Relaxed structures from a DFT study of interstitial N at the (011) twin boundary in MnP-type NiSi

They can include metastable forms and reference structures, such as a clean host or a free molecule. Learned potentials proposed many of the starting structures, and made any amorphous part.

A periodic cell (NNi80Si80), relaxed in r2SCAN with the first 24 atoms held:
161
Lattice="5.111 6.4961 0 -5.111 6.4961 0 0 0 28.746" pbc="T T T"
Ni 1.278 2.086 0
Ni -1.278 2.733 0
Ni -1.278 5.334 0
Ni 3.833 5.334 0
Ni -3.833 5.981 0
Ni 1.278 5.981 0
Ni 1.278 8.582 0
Ni -1.278 9.229 0
Si -0.401 0.762 0.951
Si 0.401 4.01 0.951
Si -0.401 7.258 0.951
Si 0.401 10.507 0.951
Si -2.846 5.54 1.96
Si 2.265 5.54 1.96
Si -2.265 8.788 1.96
Si 2.846 8.788 1.96
Si -0.291 2.292 26.787
Si 0.291 5.54 26.787
Si -0.291 8.788 26.787
Si 0.291 12.036 26.787
Si -2.956 4.011 27.796
Si 2.155 4.01 27.796
Si -2.155 7.258 27.796
Si 2.956 7.258 27.796
Ni -1.219 4.206 2.672
Ni -3.893 7.456 2.675
Ni 1.218 7.455 2.674
Ni -1.218 10.703 2.672
Ni 1.314 3.656 3.064
Ni -1.317 6.904 3.066
Ni 3.795 6.903 3.058
Ni 1.317 10.154 3.062
Si -0.348 2.334 3.824
Si 0.343 5.584 3.822
Si -0.343 8.833 3.818
Si 0.343 12.079 3.821
Si -2.182 3.962 4.771
Si 2.926 3.952 4.77
Si -2.931 7.203 4.774
Si 2.192 7.207 4.769
Ni 1.236 2.658 5.56
Ni -1.245 5.905 5.567
Ni 3.869 5.901 5.561
Ni 1.245 9.16 5.56
Ni -1.32 2.075 5.902
Ni -3.801 5.312 5.895
Ni 1.319 5.31 5.89
Ni -1.317 8.56 5.883
Si 0.379 7.267 6.645
Si 0.352 0.766 6.664
Si -0.362 4.015 6.68
Si -0.367 10.5 6.667
Si -2.217 5.614 7.633
Si 2.926 5.617 7.632
Si -2.925 8.857 7.624
Si 2.192 8.878 7.638
Ni -1.23 7.575 8.345
Ni 1.262 4.303 8.402
Ni 3.864 7.566 8.414
Ni 1.217 10.799 8.416
Ni -1.319 3.716 8.746
Ni -3.823 6.977 8.733
Ni 1.343 6.994 8.723
Ni -1.318 10.205 8.746
Si -0.324 5.692 9.4
Si -0.409 12.165 9.534
Si 0.371 2.425 9.552
Si 0.347 8.897 9.573
Si -2.203 7.283 10.416
Si -2.956 4.011 10.5
Si 2.234 4.029 10.507
Si 2.887 7.322 10.505
Ni -3.925 5.994 11.209
Ni -1.235 2.734 11.281
Ni -1.283 5.352 11.312
Ni 1.249 5.976 11.277
Ni -1.249 9.153 11.353
Ni 1.375 2.123 11.631
Ni 3.75 5.443 11.657
Ni 1.292 8.664 11.694
Si 0.328 4.074 12.336
Si -0.328 0.888 12.385
Si -0.337 7.218 12.442
Si 0.287 10.614 12.375
N -1.46 5.856 13.192
Si -3.18 5.847 13.353
Si 2.133 5.759 13.408
Si 2.969 9.025 13.424
Si -2.193 9.038 13.47
Ni 1.256 3.84 14.392
Ni 3.825 7.058 14.389
Ni 1.278 7.682 14.359
Ni 1.293 10.336 14.363
Ni -1.281 10.956 14.374
Ni -3.839 7.708 14.471
Ni -1.261 4.42 14.553
Ni -1.252 7.176 14.565
Si -0.413 2.515 15.381
Si 0.465 5.79 15.433
Si -0.368 9.081 15.388
Si 0.383 12.267 15.379
Si -2.847 4.25 16.361
Si 2.28 4.232 16.359
Si 2.836 7.486 16.36
Si -2.261 7.532 16.453
Ni 1.197 2.332 17.117
Ni -1.214 5.589 17.097
Ni 3.891 5.571 17.121
Ni 1.23 8.829 17.126
Ni -1.327 2.872 17.5
Ni -3.807 6.128 17.483
Ni 1.339 6.125 17.526
Ni -1.308 9.392 17.51
Si -0.359 0.944 18.26
Si 0.342 4.195 18.255
Si -0.339 7.447 18.263
Si 0.361 10.698 18.266
Si -2.188 5.789 19.193
Si 2.937 5.79 19.221
Si -2.928 9.043 19.213
Si 2.188 9.037 19.218
Ni -1.24 3.84 20
Ni -3.868 7.088 19.997
Ni 1.242 7.086 20.007
Ni -1.236 10.332 20.002
Ni 1.316 4.43 20.333
Ni -1.317 7.672 20.338
Ni 3.797 7.676 20.34
Ni 1.323 10.923 20.342
Si 0.367 2.479 21.108
Si -0.369 5.723 21.106
Si 0.367 8.971 21.112
Si -0.362 12.221 21.111
Si -2.19 4.081 22.076
Si 2.918 4.081 22.072
Si -2.92 7.33 22.073
Si 2.196 7.33 22.078
Ni -1.234 2.132 22.845
Ni -3.872 5.38 22.843
Ni 1.238 5.382 22.84
Ni -1.237 8.629 22.841
Ni 1.316 2.717 23.184
Ni -1.315 5.966 23.181
Ni 3.797 5.963 23.186
Ni 1.317 9.213 23.187
Si 0.371 0.766 23.976
Si -0.369 4.015 23.975
Si 0.369 7.262 23.974
Si -0.369 10.508 23.975
Si -2.901 5.599 24.92
Si 2.208 5.6 24.919
Si -2.208 8.847 24.919
Si 2.904 8.848 24.921
Ni 1.239 3.669 25.685
Ni -1.238 6.917 25.685
Ni 3.872 6.917 25.685
Ni 1.24 10.165 25.686
Ni -1.338 4.216 26.076
Ni -3.771 7.464 26.076
Ni 1.339 7.464 26.074
Ni -1.339 10.713 26.073

A periodic cell (NNi80Si80), relaxed in r2SCAN with the first 24 atoms held:
161
Lattice="5.111 6.4961 0 -5.111 6.4961 0 0 0 28.746" pbc="T T T"
Ni 1.278 2.086 0
Ni -1.278 2.733 0
Ni -1.278 5.334 0
Ni 3.833 5.334 0
Ni -3.833 5.981 0
Ni 1.278 5.981 0
Ni 1.278 8.582 0
Ni -1.278 9.229 0
Si -0.401 0.762 0.951
Si 0.401 4.01 0.951
Si -0.401 7.258 0.951
Si 0.401 10.507 0.951
Si -2.846 5.54 1.96
Si 2.265 5.54 1.96
Si -2.265 8.788 1.96
Si 2.846 8.788 1.96
Si -0.291 2.292 26.787
Si 0.291 5.54 26.787
Si -0.291 8.788 26.787
Si 0.291 12.036 26.787
Si -2.956 4.011 27.796
Si 2.155 4.01 27.796
Si -2.155 7.258 27.796
Si 2.956 7.258 27.796
Ni -1.218 4.207 2.676
Ni -3.893 7.455 2.673
Ni 1.218 7.455 2.672
Ni -1.218 10.703 2.673
Ni 1.316 3.655 3.058
Ni -1.314 6.904 3.063
Ni 3.793 6.905 3.062
Ni 1.317 10.152 3.066
Si -0.343 2.334 3.821
Si 0.348 5.582 3.824
Si -0.344 8.831 3.822
Si 0.342 12.081 3.818
Si -2.181 3.955 4.774
Si 2.918 3.959 4.769
Si -2.927 7.199 4.77
Si 2.182 7.209 4.771
Ni 1.241 2.652 5.561
Ni -1.236 5.905 5.56
Ni 3.865 5.911 5.56
Ni 1.243 9.153 5.567
Ni -1.311 2.063 5.895
Ni -3.795 5.312 5.883
Ni 1.318 5.322 5.902
Ni -1.321 8.557 5.891
Si -0.38 10.514 6.646
Si 0.365 0.756 6.667
Si -0.353 4.013 6.664
Si 0.36 7.263 6.68
Si -2.187 5.608 7.624
Si 2.917 5.63 7.638
Si -2.928 8.864 7.632
Si 2.216 8.861 7.633
Ni 1.23 10.822 8.344
Ni 1.245 4.318 8.414
Ni -1.263 7.551 8.402
Ni 3.892 7.551 8.416
Ni -1.29 3.729 8.733
Ni -3.795 6.956 8.745
Ni 1.317 6.964 8.745
Ni -1.344 10.241 8.724
Si 0.323 8.94 9.4
Si 0.407 2.421 9.533
Si -0.373 5.672 9.553
Si -0.349 12.145 9.572
Si -2.909 4.034 10.416
Si 2.221 4.074 10.505
Si -2.236 7.277 10.507
Si 2.953 7.26 10.499
Ni -1.187 2.746 11.209
Ni 1.233 5.982 11.282
Ni 1.282 8.6 11.312
Ni -1.25 9.225 11.276
Ni -3.864 5.905 11.351
Ni -1.377 5.371 11.633
Ni 1.359 2.195 11.656
Ni 3.817 5.416 11.692
Si -0.331 7.323 12.335
Si -0.29 0.869 12.375
Si 0.325 4.136 12.385
Si 0.334 10.466 12.442
N 1.457 9.103 13.193
Si -1.933 2.599 13.351
Si 2.14 5.778 13.425
Si -2.135 9.008 13.407
Si -2.92 5.791 13.469
Ni 1.284 3.81 14.39
Ni -1.258 7.089 14.391
Ni 3.816 7.089 14.364
Ni -3.832 7.708 14.374
Ni -1.281 10.93 14.361
Ni -1.274 4.461 14.468
Ni 1.259 7.668 14.554
Ni 1.25 10.425 14.565
Si -0.386 2.524 15.379
Si 0.41 5.764 15.381
Si -0.467 9.038 15.433
Si 0.366 12.33 15.388
Si 2.273 4.238 16.361
Si -2.282 7.481 16.359
Si 2.846 7.498 16.362
Si -2.851 4.284 16.452
Ni 1.219 2.324 17.12
Ni -1.199 5.581 17.119
Ni 3.879 5.581 17.126
Ni 1.212 8.837 17.096
Ni -1.306 2.88 17.484
Ni -3.804 6.144 17.51
Ni 1.325 6.121 17.5
Ni -1.34 9.373 17.526
Si -0.363 0.954 18.266
Si 0.357 4.193 18.259
Si -0.344 7.444 18.256
Si 0.338 10.696 18.262
Si -2.185 5.795 19.214
Si 2.922 5.789 19.218
Si -2.937 9.038 19.22
Si 2.186 9.037 19.193
Ni -1.244 3.84 19.997
Ni -3.876 7.084 20.002
Ni 1.239 7.088 20
Ni -1.243 10.334 20.007
Ni 1.313 4.428 20.341
Ni -1.318 7.678 20.334
Ni 3.787 7.676 20.342
Ni 1.315 10.92 20.337
Si 0.36 2.477 21.111
Si -0.368 5.727 21.109
Si 0.367 8.971 21.105
Si -0.369 12.219 21.112
Si -2.192 4.082 22.073
Si 2.915 4.082 22.077
Si -2.918 7.329 22.072
Si 2.19 7.329 22.076
Ni -1.239 2.133 22.842
Ni -3.875 5.381 22.841
Ni 1.234 5.38 22.845
Ni -1.239 8.629 22.84
Ni 1.313 2.715 23.186
Ni -1.316 5.966 23.185
Ni 3.794 5.965 23.187
Ni 1.315 9.214 23.181
Si 0.368 0.765 23.975
Si -0.372 4.013 23.975
Si 0.369 7.264 23.975
Si -0.37 10.51 23.975
Si -2.904 5.599 24.919
Si 2.207 5.6 24.921
Si -2.208 8.848 24.919
Si 2.902 8.847 24.919
Ni 1.239 3.669 25.685
Ni -1.239 6.917 25.685
Ni 3.872 6.917 25.686
Ni 1.238 10.165 25.685
Ni -1.339 4.216 26.075
Ni -3.772 7.464 26.073
Ni 1.338 7.464 26.076
Ni -1.339 10.712 26.074

A periodic cell (NNi80Si80), relaxed in r2SCAN with the first 24 atoms held:
161
Lattice="5.111 6.4961 0 -5.111 6.4961 0 0 0 28.746" pbc="T T T"
Ni 1.278 2.086 0
Ni -1.278 2.733 0
Ni -1.278 5.334 0
Ni 3.833 5.334 0
Ni -3.833 5.981 0
Ni 1.278 5.981 0
Ni 1.278 8.582 0
Ni -1.278 9.229 0
Si -0.401 0.762 0.951
Si 0.401 4.01 0.951
Si -0.401 7.258 0.951
Si 0.401 10.507 0.951
Si -2.846 5.54 1.96
Si 2.265 5.54 1.96
Si -2.265 8.788 1.96
Si 2.846 8.788 1.96
Si -0.291 2.292 26.787
Si 0.291 5.54 26.787
Si -0.291 8.788 26.787
Si 0.291 12.036 26.787
Si -2.956 4.011 27.796
Si 2.155 4.01 27.796
Si -2.155 7.258 27.796
Si 2.956 7.258 27.796
Ni -1.218 4.207 2.673
Ni -3.893 7.455 2.672
Ni 1.218 7.455 2.673
Ni -1.218 10.703 2.676
Ni 1.317 3.657 3.066
Ni -1.318 6.906 3.062
Ni 3.797 6.905 3.063
Ni 1.316 10.151 3.058
Si -0.343 2.335 3.822
Si 0.342 5.585 3.818
Si -0.343 8.83 3.821
Si 0.348 12.079 3.824
Si -2.193 3.96 4.769
Si 2.93 3.955 4.774
Si -2.929 7.21 4.771
Si 2.185 7.2 4.77
Ni 1.243 2.657 5.567
Ni -1.246 5.912 5.56
Ni 3.875 5.906 5.56
Ni 1.241 9.149 5.561
Ni -1.321 2.062 5.891
Ni -3.793 5.323 5.902
Ni 1.316 5.312 5.883
Ni -1.311 8.56 5.895
Si -0.38 4.019 6.646
Si 0.36 0.767 6.68
Si 0.365 7.253 6.667
Si -0.353 10.509 6.664
Si -2.193 5.63 7.638
Si 2.924 5.609 7.624
Si -2.895 8.862 7.633
Si 2.183 8.865 7.632
Ni 1.23 4.327 8.345
Ni -1.219 7.551 8.415
Ni 3.848 7.552 8.402
Ni 1.245 10.815 8.414
Ni -1.344 3.746 8.724
Ni -3.793 6.965 8.745
Ni 1.317 6.956 8.745
Ni -1.289 10.226 8.733
Si 0.323 2.445 9.401
Si 0.407 8.918 9.533
Si -0.349 5.65 9.572
Si -0.373 12.169 9.553
Si 2.203 4.035 10.416
Si -2.889 4.074 10.505
Si -2.157 7.261 10.499
Si 2.876 7.278 10.507
Ni -1.186 9.243 11.209
Ni 1.282 2.105 11.312
Ni -1.25 2.73 11.276
Ni -3.877 5.984 11.282
Ni 1.248 5.906 11.351
Ni 3.734 5.372 11.633
Ni -1.293 5.417 11.693
Ni 1.36 8.692 11.656
Si -0.33 0.827 12.336
Si 0.336 3.971 12.442
Si -0.289 7.367 12.375
Si 0.326 10.634 12.385
N 1.459 2.608 13.193
Si -2.97 5.779 13.424
Si 2.977 9.009 13.408
Si -1.932 9.097 13.351
Si 2.192 5.793 13.469
Ni -1.28 4.436 14.361
Ni -1.294 7.091 14.364
Ni 3.853 7.091 14.391
Ni 1.279 7.71 14.374
Ni 1.284 10.308 14.39
Ni -1.273 10.959 14.468
Ni 1.25 3.93 14.565
Ni -3.852 7.669 14.553
Si -0.466 2.543 15.434
Si 0.367 5.835 15.388
Si -0.385 9.022 15.379
Si 0.411 12.262 15.381
Si -2.837 4.239 16.361
Si -2.265 7.499 16.361
Si 2.83 7.482 16.359
Si 2.261 4.285 16.452
Ni 1.212 2.342 17.097
Ni -1.232 5.582 17.126
Ni 3.913 5.582 17.118
Ni 1.219 8.821 17.12
Ni -1.339 2.878 17.526
Ni -3.785 6.122 17.5
Ni 1.308 6.146 17.51
Ni -1.305 9.377 17.484
Si -0.343 0.949 18.256
Si 0.338 4.201 18.262
Si -0.362 7.451 18.266
Si 0.358 10.69 18.26
Si -2.189 5.79 19.218
Si 2.927 5.796 19.213
Si -2.925 9.038 19.193
Si 2.174 9.038 19.22
Ni -1.243 3.839 20.007
Ni -3.872 7.089 20
Ni 1.235 7.084 20.002
Ni -1.244 10.337 19.997
Ni 1.316 4.425 20.338
Ni -1.324 7.676 20.342
Ni 3.794 7.679 20.334
Ni 1.313 10.925 20.341
Si 0.368 2.476 21.105
Si -0.368 5.724 21.112
Si 0.361 8.974 21.111
Si -0.368 12.224 21.109
Si -2.196 4.082 22.077
Si 2.919 4.083 22.073
Si -2.921 7.329 22.076
Si 2.193 7.329 22.072
Ni -1.238 2.133 22.84
Ni -3.876 5.381 22.845
Ni 1.236 5.381 22.841
Ni -1.239 8.629 22.842
Ni 1.315 2.719 23.181
Ni -1.317 5.966 23.188
Ni 3.795 5.966 23.185
Ni 1.313 9.212 23.186
Si 0.369 0.768 23.975
Si -0.37 4.014 23.975
Si 0.368 7.261 23.975
Si -0.371 10.51 23.975
Si -2.904 5.6 24.921
Si 2.208 5.6 24.919
Si -2.209 8.848 24.919
Si 2.903 8.848 24.919
Ni 1.238 3.669 25.685
Ni -1.239 6.917 25.686
Ni 3.872 6.917 25.685
Ni 1.239 10.165 25.685
Ni -1.339 4.216 26.074
Ni -3.773 7.464 26.076
Ni 1.339 7.464 26.073
Ni -1.339 10.713 26.075

A slab (NNi80Si80), relaxed in r2SCAN with the first 24 atoms held:
161
Lattice="5.111 6.4961 0 -5.111 6.4961 0 0 0 40.47" pbc="T T F"
Si -0.293 2.347 19.711
Si 0.298 5.595 19.711
Si -0.293 8.843 19.711
Si 0.298 12.091 19.711
Si -2.95 4.055 20.719
Si 2.161 4.055 20.719
Si -2.156 7.303 20.719
Si 2.955 7.303 20.719
Ni 1.278 2.13 21.662
Ni -1.276 2.772 21.68
Ni -1.273 5.379 21.662
Ni 3.838 5.378 21.662
Ni -3.829 6.02 21.68
Ni 1.282 6.02 21.68
Ni 1.278 8.627 21.662
Ni -1.276 9.268 21.68
Si -0.399 0.802 22.62
Si 0.404 4.05 22.62
Si -0.399 7.298 22.62
Si 0.404 10.546 22.62
Si -2.842 5.568 23.636
Si 2.269 5.568 23.636
Si -2.263 8.816 23.636
Si 2.848 8.816 23.636
N 2.587 4.128 5.864
Si -2.215 9.014 6.394
Si -2.971 5.721 6.478
Si 2.268 5.694 6.522
Si 3.023 9.021 6.499
Ni -1.279 7.081 7.127
Ni 3.855 7.053 7.298
Ni 1.356 7.629 7.321
Ni 1.307 10.269 7.295
Ni 1.225 3.767 7.395
Ni -1.357 4.446 7.526
Ni -3.745 7.682 7.495
Ni -1.294 10.921 7.62
Si -0.319 8.929 8.142
Si 0.314 5.771 8.189
Si 0.4 12.24 8.218
Si -0.371 2.478 8.257
Si -2.185 7.43 9.202
Si 2.863 7.498 9.244
Si -2.868 4.213 9.277
Si 2.189 4.26 9.322
Ni 1.259 2.283 10.007
Ni 3.892 5.551 10.002
Ni 1.219 8.789 10.033
Ni -1.222 5.521 10.078
Ni 1.296 6.139 10.329
Ni -1.299 9.362 10.277
Ni -1.305 2.859 10.39
Ni -3.782 6.11 10.353
Si -0.338 0.923 11.118
Si -0.377 7.437 11.13
Si 0.35 10.676 11.126
Si 0.373 4.176 11.153
Si -2.194 5.815 12.119
Si 2.908 5.809 12.074
Si -2.887 9.05 12.068
Si 2.186 9.067 12.102
Ni -1.235 3.866 12.888
Ni -3.871 7.116 12.881
Ni 1.239 7.115 12.871
Ni -1.239 10.368 12.879
Ni 1.328 4.439 13.23
Ni -1.315 7.702 13.222
Ni 3.795 7.703 13.193
Ni 1.308 10.951 13.214
Si 0.369 2.498 13.992
Si -0.353 5.753 14.006
Si 0.36 9.004 14.001
Si -0.368 12.258 13.992
Si -2.197 4.119 14.963
Si 2.927 4.117 14.968
Si -2.912 7.36 14.966
Si 2.197 7.362 14.953
Ni -1.238 2.17 15.729
Ni -3.873 5.418 15.74
Ni 1.243 5.416 15.742
Ni -1.236 8.664 15.743
Ni 1.316 2.752 16.079
Ni -1.312 5.997 16.092
Ni 3.797 6.002 16.081
Ni 1.317 9.245 16.084
Si 0.367 0.806 16.873
Si -0.366 4.049 16.876
Si 0.371 7.298 16.878
Si -0.364 10.548 16.878
Si -2.905 5.649 17.827
Si 2.211 5.648 17.827
Si -2.203 8.897 17.826
Si 2.907 8.895 17.822
Ni 1.243 3.717 18.599
Ni -1.238 6.965 18.601
Ni 3.874 6.966 18.601
Ni 1.243 10.212 18.601
Ni -1.333 4.27 18.976
Ni -3.773 7.519 18.976
Ni 1.339 7.518 18.979
Ni -1.334 10.766 18.981
Ni -1.215 4.238 24.356
Ni -3.89 7.486 24.355
Ni 1.221 7.487 24.355
Ni -1.215 10.734 24.355
Ni 1.318 3.692 24.744
Ni -1.312 6.94 24.743
Ni 3.799 6.94 24.743
Ni 1.318 10.188 24.743
Si -0.34 2.37 25.516
Si 0.346 5.619 25.515
Si -0.34 8.867 25.516
Si 0.346 12.115 25.516
Si -2.186 4.018 26.465
Si 2.925 4.018 26.464
Si -2.919 7.266 26.464
Si 2.192 7.266 26.464
Ni 1.244 2.715 27.267
Ni -1.238 5.963 27.267
Ni 3.873 5.963 27.268
Ni 1.244 9.211 27.268
Ni -1.315 2.132 27.597
Ni -3.79 5.38 27.596
Ni 1.321 5.38 27.596
Ni -1.315 8.628 27.596
Si 0.357 0.827 28.377
Si -0.351 4.075 28.377
Si 0.357 7.323 28.376
Si -0.351 10.571 28.377
Si -2.192 5.676 29.346
Si 2.919 5.676 29.345
Si -2.913 8.923 29.345
Si 2.198 8.924 29.346
Ni 1.252 4.366 30.131
Ni -1.246 7.614 30.132
Ni 3.865 7.614 30.132
Ni 1.252 10.862 30.132
Ni -1.32 3.785 30.439
Ni -3.785 7.033 30.439
Ni 1.326 7.033 30.439
Ni -1.32 10.281 30.439
Si 0.34 2.473 31.211
Si -0.333 5.721 31.21
Si 0.34 8.97 31.211
Si -0.334 12.218 31.21
Si -2.898 3.955 32.262
Si 2.213 3.955 32.262
Si -2.207 7.203 32.262
Si 2.904 7.203 32.262
Ni -1.206 2.643 32.953
Ni -3.9 5.891 32.953
Ni 1.212 5.892 32.954
Ni -1.206 9.139 32.953
Ni 1.279 2.009 33.19
Ni -1.272 5.257 33.19
Ni 3.839 5.257 33.19
Ni 1.279 8.505 33.19
Si -0.4 0.707 33.965
Si 0.406 3.955 33.966
Si -0.4 7.203 33.965
Si 0.406 10.451 33.966

A slab (NNi80Si80), relaxed in r2SCAN with the first 24 atoms held:
161
Lattice="5.111 6.4961 0 -5.111 6.4961 0 0 0 40.47" pbc="T T F"
Si -0.293 2.347 19.711
Si 0.298 5.595 19.711
Si -0.293 8.843 19.711
Si 0.298 12.091 19.711
Si -2.95 4.055 20.719
Si 2.161 4.055 20.719
Si -2.156 7.303 20.719
Si 2.955 7.303 20.719
Ni 1.278 2.13 21.662
Ni -1.276 2.772 21.68
Ni -1.273 5.379 21.662
Ni 3.838 5.378 21.662
Ni -3.829 6.02 21.68
Ni 1.282 6.02 21.68
Ni 1.278 8.627 21.662
Ni -1.276 9.268 21.68
Si -0.399 0.802 22.62
Si 0.404 4.05 22.62
Si -0.399 7.298 22.62
Si 0.404 10.546 22.62
Si -2.842 5.568 23.636
Si 2.269 5.568 23.636
Si -2.263 8.816 23.636
Si 2.848 8.816 23.636
Si -2.131 9.046 6.397
Si 3.015 8.969 6.449
Si -2.979 5.742 6.465
Si 2.256 5.694 6.51
N -0.537 9.708 6.587
Ni 1.285 3.779 7.23
Ni 1.254 10.27 7.151
Ni -1.324 6.966 7.309
Ni 3.873 7.064 7.295
Ni -3.743 7.702 7.432
Ni -1.38 4.401 7.464
Ni 1.445 7.616 7.598
Ni -1.313 11.011 7.777
Si 0.342 5.703 8.138
Si -0.34 2.504 8.217
Si -0.315 8.826 8.217
Si 0.405 12.325 8.29
Si -2.887 4.225 9.209
Si 2.156 4.256 9.283
Si -2.254 7.471 9.252
Si 2.941 7.5 9.296
Ni 1.228 2.302 10.022
Ni -1.236 5.554 10.01
Ni 1.243 8.804 10.018
Ni 3.874 5.556 10.056
Ni 1.289 6.145 10.309
Ni -1.31 9.398 10.268
Ni -1.302 2.882 10.363
Ni -3.79 6.109 10.4
Si 0.351 4.209 11.139
Si -0.373 7.458 11.118
Si 0.359 10.665 11.126
Si -0.347 0.939 11.151
Si -2.171 5.82 12.098
Si 2.892 5.826 12.094
Si -2.896 9.064 12.077
Si 2.199 9.064 12.096
Ni -1.234 3.869 12.891
Ni -3.861 7.122 12.89
Ni 1.23 7.128 12.881
Ni -1.243 10.378 12.866
Ni 1.318 4.454 13.219
Ni -1.314 7.705 13.218
Ni 3.795 7.71 13.22
Ni 1.318 10.961 13.201
Si 0.373 2.509 14
Si -0.361 5.757 14.007
Si 0.358 9.019 13.993
Si -0.361 12.261 13.996
Si -2.195 4.121 14.965
Si 2.921 4.12 14.956
Si -2.91 7.368 14.969
Si 2.192 7.371 14.962
Ni -1.236 2.174 15.735
Ni -3.871 5.422 15.737
Ni 1.242 5.421 15.742
Ni -1.234 8.671 15.742
Ni 1.321 2.757 16.086
Ni -1.311 6.003 16.092
Ni 3.798 6.004 16.081
Ni 1.315 9.254 16.082
Si 0.369 0.808 16.875
Si -0.364 4.053 16.877
Si 0.371 7.304 16.879
Si -0.366 10.554 16.877
Si -2.905 5.649 17.826
Si 2.21 5.65 17.826
Si -2.202 8.898 17.828
Si 2.906 8.897 17.822
Ni 1.243 3.718 18.599
Ni -1.237 6.966 18.601
Ni 3.874 6.966 18.599
Ni 1.242 10.214 18.6
Ni -1.334 4.27 18.977
Ni -3.773 7.519 18.979
Ni 1.34 7.519 18.982
Ni -1.334 10.767 18.98
Ni -1.215 4.238 24.355
Ni -3.89 7.486 24.355
Ni 1.221 7.487 24.355
Ni -1.215 10.735 24.354
Ni 1.318 3.692 24.743
Ni -1.312 6.94 24.743
Ni 3.799 6.94 24.743
Ni 1.318 10.188 24.743
Si -0.34 2.37 25.515
Si 0.346 5.619 25.515
Si -0.34 8.867 25.515
Si 0.346 12.115 25.515
Si -2.186 4.018 26.464
Si 2.925 4.019 26.464
Si -2.919 7.266 26.464
Si 2.192 7.266 26.464
Ni 1.244 2.715 27.267
Ni -1.238 5.963 27.267
Ni 3.873 5.963 27.267
Ni 1.244 9.212 27.267
Ni -1.315 2.133 27.596
Ni -3.79 5.381 27.596
Ni 1.322 5.381 27.596
Ni -1.315 8.629 27.596
Si 0.357 0.827 28.376
Si -0.351 4.075 28.376
Si 0.357 7.323 28.376
Si -0.351 10.572 28.376
Si -2.192 5.676 29.345
Si 2.919 5.676 29.345
Si -2.913 8.924 29.345
Si 2.198 8.924 29.345
Ni 1.252 4.367 30.13
Ni -1.246 7.615 30.131
Ni 3.865 7.615 30.131
Ni 1.252 10.863 30.13
Ni -1.32 3.786 30.438
Ni -3.785 7.034 30.438
Ni 1.326 7.034 30.438
Ni -1.32 10.282 30.438
Si 0.34 2.474 31.209
Si -0.333 5.722 31.209
Si 0.34 8.97 31.209
Si -0.333 12.218 31.209
Si -2.898 3.956 32.261
Si 2.213 3.956 32.261
Si -2.207 7.204 32.261
Si 2.904 7.203 32.261
Ni -1.206 2.644 32.952
Ni -3.899 5.892 32.953
Ni 1.212 5.892 32.953
Ni -1.206 9.14 32.952
Ni 1.279 2.009 33.189
Ni -1.272 5.257 33.188
Ni 3.839 5.257 33.188
Ni 1.279 8.505 33.188
Si -0.4 0.707 33.964
Si 0.406 3.955 33.965
Si -0.4 7.204 33.964
Si 0.406 10.451 33.965
